Relaxed point defects in Br2SeS3P2Zn8 (P-4)

Each is one defect in a periodic cell, named by the atoms that it adds and removes. Nearby atoms may have rearranged, and its site needn't be the most stable one. Unless it was free, the lattice is the bulk crystal's, which may come from another functional.

Zn in place of one P atom (Br8P7S12Se4Zn33, charge +3), relaxed in r2SCAN:
64
Lattice="11.1398 0 0 0 11.1398 0 0 0 11.1769" pbc="T T T"
Se 2.795 8.352 0.004
Se 8.353 8.358 0.011
Zn 7.108 1.48 1.63
Zn 4.034 4.095 1.635
Zn 7.096 7.052 1.638
Zn 4.041 9.665 1.631
Zn 1.533 1.478 1.688
Zn 9.593 4.092 1.696
Zn 1.592 7.093 1.686
Zn 9.562 9.629 1.684
S 5.568 2.781 2.822
S 11.135 2.779 2.828
S 0 8.347 2.833
S 5.567 8.356 2.835
P 2.783 11.131 2.846
P 8.339 0.005 2.851
P 2.799 5.566 2.855
P 8.352 5.586 2.855
Zn 4.324 1.192 4.006
Zn 9.858 1.237 3.998
Zn 1.267 4.334 3.986
Zn 6.809 4.372 4.001
Zn 9.859 6.819 4.037
Zn 1.274 9.89 4.016
Zn 6.836 9.903 4.047
Zn 4.3 6.811 4.055
S 5.57 0.001 5.573
Br 2.72 2.777 5.636
Br 8.431 2.78 5.635
S 0.051 5.564 5.571
S 5.577 5.563 5.573
Br 8.37 8.333 5.583
Br 2.778 8.358 5.584
S 11.093 11.127 5.562
Zn 1.621 0.878 6.739
Zn 9.532 4.666 6.769
Zn 6.75 1.263 7.118
Zn 4.396 4.302 7.116
Zn 1.211 6.905 7.104
Zn 6.756 6.879 7.084
Zn 4.376 9.837 7.085
Zn 9.907 9.806 7.098
P 5.572 2.781 8.316
S 2.806 5.609 8.264
P 5.568 8.358 8.32
P 11.133 8.36 8.325
S 8.333 11.089 8.275
Zn 11.125 2.794 8.418
S 8.316 5.602 8.384
S 2.814 11.103 8.379
Zn 4.149 1.528 9.549
Zn 6.979 4.041 9.557
Zn 4.118 7.141 9.565
Zn 9.656 7.167 9.551
Zn 1.471 9.543 9.556
Zn 7.011 9.571 9.579
Zn 9.324 1.111 9.905
Zn 1.814 4.461 9.906
Br 0.009 0.001 11.138
Br 5.589 0.01 11.167
Se 2.772 2.727 11.166
Se 8.374 2.838 11.165
Br 11.123 5.549 11.151
Br 5.561 5.552 11.167

Zn in place of one P atom (Br8P7S12Se4Zn33, charge -1), relaxed in r2SCAN:
64
Lattice="11.1398 0 0 0 11.1398 0 0 0 11.1769" pbc="T T T"
Se 8.295 2.723 0.04
Br 11.084 5.611 0.049
Se 2.755 8.274 0.016
Se 8.315 8.384 0.049
Br 11.102 11.047 0.009
Br 5.542 11.116 0.017
Zn 1.516 1.515 1.528
Zn 3.885 4.039 1.523
Zn 9.63 4.084 1.588
Zn 7.097 7.003 1.639
Zn 3.979 9.632 1.623
Zn 7.075 1.475 1.705
Zn 1.435 7.02 1.661
Zn 9.588 9.689 1.674
P 2.722 0.014 2.766
S 5.49 2.78 2.796
S 11.126 2.763 2.842
P 2.75 5.548 2.82
P 8.355 5.52 2.818
S 5.56 8.345 2.816
P 8.351 0.01 2.907
S 11.095 8.368 2.897
Zn 4.243 1.192 3.988
Zn 1.255 4.333 4.046
Zn 6.89 4.251 4.014
Zn 4.299 6.745 3.99
Zn 1.19 10.032 4.048
Zn 9.843 1.242 4.147
Zn 9.821 6.755 4.061
Zn 6.833 9.895 4.058
Br 2.889 2.784 5.49
S 5.653 5.57 5.492
Br 2.793 8.398 5.486
S 5.517 11.117 5.545
Br 8.369 2.766 5.643
S 0.004 5.584 5.578
Br 8.353 8.326 5.578
S 0.072 0.116 5.696
Zn 4.481 4.287 7.012
Zn 1.271 6.93 7.01
Zn 6.755 1.271 7.054
Zn 6.776 6.848 7.096
Zn 4.377 9.811 7.101
Zn 9.965 9.907 7.135
Zn 1.461 1.397 7.398
Zn 10.33 4.812 7.717
S 2.914 5.633 8.097
S 8.151 10.922 8.229
P 5.576 2.768 8.316
P 5.497 8.264 8.321
P 11.137 8.329 8.318
Zn 10.803 2.577 8.394
S 8.283 5.67 8.414
S 2.898 11.02 8.402
Zn 1.577 3.864 8.57
Zn 9.304 1.296 9.499
Zn 7.089 3.989 9.521
Zn 4.062 1.579 9.567
Zn 4.073 7.03 9.586
Zn 9.664 7.153 9.637
Zn 1.477 9.546 9.557
Zn 6.917 9.483 9.578
Se 2.579 2.873 10.977
Br 5.541 5.512 11.164

Zn in place of one P atom (Br8P7S12Se4Zn33, charge -3), relaxed in r2SCAN:
64
Lattice="11.1398 0 0 0 11.1398 0 0 0 11.1769" pbc="T T T"
Br 5.559 5.521 0.01
Br 5.571 11.107 0.043
Br 11.097 5.625 0.067
Se 2.788 8.245 0.063
Br 0.046 11.005 0.163
Zn 7.154 1.52 1.545
Zn 1.526 1.5 1.638
Zn 9.546 4.086 1.585
Zn 7.078 7.028 1.605
Zn 3.976 9.649 1.644
Zn 9.594 9.645 1.62
Zn 3.919 4.026 1.668
Zn 1.455 6.968 1.659
P 2.763 0.007 2.848
S 5.552 2.75 2.765
P 8.318 5.558 2.826
S 5.524 8.318 2.84
S 11.098 8.32 2.848
P 8.271 11.096 2.781
S 11.082 2.779 2.878
P 2.725 5.536 2.893
Zn 4.27 1.243 4.045
Zn 9.744 1.181 4.001
Zn 6.804 4.313 3.998
Zn 6.802 9.899 4.048
Zn 1.191 9.956 3.999
Zn 1.213 4.339 4.148
Zn 4.244 6.756 4.063
Zn 9.812 6.771 4.061
Br 8.091 2.678 5.451
Br 2.931 2.815 5.487
S 11.015 11.087 5.508
S 5.569 5.554 5.559
S 11.097 5.652 5.602
Br 8.301 8.327 5.571
Br 2.769 8.392 5.56
S 5.512 11.099 5.576
Zn 11.086 2.168 6.654
Zn 6.71 1.235 7.15
Zn 4.324 4.302 7.125
Zn 6.78 6.804 7.117
Zn 1.186 6.897 7.124
Zn 4.369 9.809 7.128
Zn 9.874 9.961 7.194
Zn 10.205 4.267 7.54
S 8.26 0.005 8.315
S 8.338 5.571 8.323
S 2.824 5.672 8.251
P 5.584 8.308 8.334
Zn 1.407 1.548 8.447
P 5.535 2.795 8.363
P 11.109 8.4 8.351
S 2.947 10.965 8.581
Zn 1.15 3.94 8.857
Zn 10.224 2.178 9.073
Zn 7.122 3.961 9.539
Zn 9.66 7.086 9.549
Zn 7.054 9.608 9.48
Zn 4.1 7.097 9.551
Zn 4.098 1.597 9.686
Zn 1.439 9.54 9.679
Se 8.497 2.701 11.084
Se 2.658 2.862 11.171
Se 8.323 8.348 11.162

Zn in place of one P atom (Br8P7S12Se4Zn33, charge +2, atomic moments summing to 0.5 μB), relaxed in r2SCAN:
64
Lattice="11.1398 0 0 0 11.1398 0 0 0 11.1769" pbc="T T T"
Br 11.105 5.595 0.002
Se 2.804 8.322 0.017
Se 8.343 8.397 0.019
Zn 7.101 1.474 1.628
Zn 4.023 4.09 1.617
Zn 7.102 7.045 1.625
Zn 4.045 9.662 1.629
Zn 1.533 1.519 1.678
Zn 9.613 4.075 1.695
Zn 1.561 7.062 1.684
Zn 9.585 9.653 1.691
P 2.789 0.011 2.815
S 5.563 2.777 2.812
P 2.79 5.549 2.849
P 8.352 5.568 2.838
S 5.574 8.347 2.833
S 11.136 8.342 2.841
P 8.359 0.031 2.855
S 0.004 2.788 2.865
Zn 4.294 1.214 4.032
Zn 6.833 4.343 4.01
Zn 4.301 6.783 4.039
Zn 9.859 6.785 4.045
Zn 1.292 9.907 4.001
Zn 6.839 9.927 4.021
Zn 9.856 1.244 4.067
Zn 1.311 4.319 4.06
S 11.133 11.095 5.545
S 5.591 0.022 5.56
Br 2.735 2.735 5.641
S 5.574 5.537 5.558
S 0.032 5.563 5.583
Br 8.361 8.333 5.559
Br 2.799 8.358 5.553
Br 8.476 2.819 5.691
Zn 1.33 0.994 7.083
Zn 6.767 1.314 7.094
Zn 4.366 4.262 7.082
Zn 9.787 4.585 7.118
Zn 1.216 6.912 7.069
Zn 6.752 6.859 7.058
Zn 4.394 9.849 7.055
Zn 9.94 9.797 7.063
Zn 0.072 2.8 8.229
S 2.799 5.607 8.241
S 8.339 11.084 8.239
P 5.562 2.787 8.328
P 5.567 8.349 8.295
P 0 8.35 8.337
S 8.264 5.642 8.396
S 2.86 11.046 8.361
Zn 4.092 1.53 9.512
Zn 4.11 7.126 9.542
Zn 9.616 7.177 9.549
Zn 1.517 9.534 9.547
Zn 6.99 4.044 9.558
Zn 6.997 9.585 9.557
Zn 1.643 4.442 9.78
Zn 9.342 1.1 9.867
Br 0.017 -0.001 11.127
Se 2.711 2.778 11.11
Br 5.576 0.019 11.157
Se 8.398 2.822 11.152
Br 5.555 5.549 11.166

Zn in place of one P atom (Br8P7S12Se4Zn33, charge -2, atomic moments summing to 0.5 μB), relaxed in r2SCAN:
64
Lattice="11.1398 0 0 0 11.1398 0 0 0 11.1769" pbc="T T T"
Br 5.6 5.515 0.003
Br 5.587 11.102 0.024
Br 11.094 5.665 0.083
Se 2.8 8.24 0.068
Br 0.044 11.014 0.135
Zn 7.156 1.51 1.497
Zn 1.519 1.488 1.61
Zn 3.971 4.064 1.627
Zn 9.547 4.09 1.6
Zn 7.102 7.047 1.618
Zn 9.594 9.616 1.605
Zn 1.468 6.982 1.689
Zn 3.986 9.647 1.658
S 5.55 2.745 2.748
P 8.275 11.096 2.737
P 2.761 0.017 2.841
P 8.316 5.556 2.842
S 5.534 8.322 2.845
S 11.102 2.785 2.86
P 2.755 5.531 2.88
S 11.094 8.314 2.875
Zn 9.736 1.193 3.946
Zn 6.773 4.322 3.991
Zn 6.793 9.931 4.022
Zn 1.194 9.965 3.988
Zn 4.252 1.255 4.053
Zn 1.26 4.327 4.124
Zn 4.255 6.763 4.067
Zn 9.804 6.757 4.096
Br 8.12 2.69 5.414
S 10.975 11.095 5.488
Br 2.796 2.758 5.572
S 5.54 5.539 5.575
S 11.131 5.603 5.618
Br 8.299 8.333 5.565
Br 2.766 8.392 5.56
S 5.515 11.117 5.571
Zn 10.961 2.002 6.727
Zn 6.754 1.247 7.121
Zn 4.296 4.254 7.115
Zn 6.771 6.808 7.106
Zn 1.202 6.898 7.124
Zn 4.366 9.817 7.111
Zn 9.853 9.933 7.181
Zn 10.225 4.277 7.432
S 8.292 0.023 8.311
P 5.558 2.786 8.34
S 2.757 5.577 8.287
S 8.359 5.574 8.275
P 5.545 8.291 8.325
P 11.127 8.405 8.341
Zn 1.304 1.457 8.583
S 2.958 10.996 8.581
Zn 10.282 2.458 9.116
Zn 1.106 4.018 9.24
Zn 7.052 9.604 9.434
Zn 7.14 3.975 9.493
Zn 9.632 7.111 9.503
Zn 4.087 7.035 9.555
Zn 4.166 1.578 9.689
Zn 1.464 9.533 9.681
Se 8.542 2.729 11.04
Se 2.69 2.861 11.149
Se 8.315 8.347 11.135

Zn in place of one P atom (Br8P7S12Se4Zn33, charge -4, atomic moments summing to 0.5 μB), relaxed in r2SCAN:
64
Lattice="11.1398 0 0 0 11.1398 0 0 0 11.1769" pbc="T T T"
Br 5.573 0.014 0.014
Br 5.557 5.519 0.01
Se 8.276 8.432 0.038
Br 11.071 5.667 0.108
Se 2.84 8.236 0.055
Br 0.071 10.977 0.165
Zn 1.528 1.482 1.615
Zn 7.17 1.518 1.562
Zn 3.925 4.034 1.636
Zn 9.566 4.084 1.565
Zn 7.047 7.036 1.609
Zn 4.031 9.665 1.618
Zn 1.472 6.976 1.658
Zn 9.62 9.676 1.669
S 5.571 2.775 2.74
P 2.79 0.003 2.815
S 11.097 2.773 2.839
P 8.315 5.564 2.779
S 5.538 8.341 2.849
S 11.138 8.351 2.844
P 8.301 11.128 2.828
P 2.762 5.551 2.882
Zn 4.308 1.239 3.987
Zn 6.83 4.325 3.988
Zn 9.82 6.793 4.003
Zn 1.271 9.941 4.047
Zn 9.806 1.187 4.053
Zn 1.202 4.381 4.093
Zn 4.228 6.812 4.093
Zn 6.834 9.893 4.061
Br 8.109 2.705 5.446
Br 3.001 2.825 5.438
S 0.026 0.041 5.511
S 5.614 5.601 5.536
S 11.003 5.574 5.497
Br 8.326 8.348 5.552
Br 2.766 8.376 5.577
S 5.506 11.099 5.551
Zn 0.102 2.602 6.607
Zn 6.706 1.245 7.079
Zn 4.419 4.294 7.063
Zn 6.794 6.895 7.082
Zn 4.305 9.804 7.077
Zn 10.221 10.188 7.36
Zn 0.748 6.255 7.545
Zn 10.128 4.268 8.077
S 8.277 0.013 8.246
P 5.553 2.768 8.34
S 2.929 5.576 8.252
P 11.138 8.319 8.347
P 5.576 8.372 8.324
S 8.235 5.662 8.437
Zn 1.038 1.299 8.467
S 2.898 10.992 8.526
Zn 1.319 3.771 8.743
Zn 9.821 1.903 8.81
Zn 4.127 7.071 9.509
Zn 7.037 9.669 9.5
Zn 3.984 1.646 9.572
Zn 7.114 3.932 9.55
Zn 9.596 7.192 9.6
Zn 1.487 9.468 9.632
Se 8.499 2.669 11.088
Se 2.63 2.881 11.151
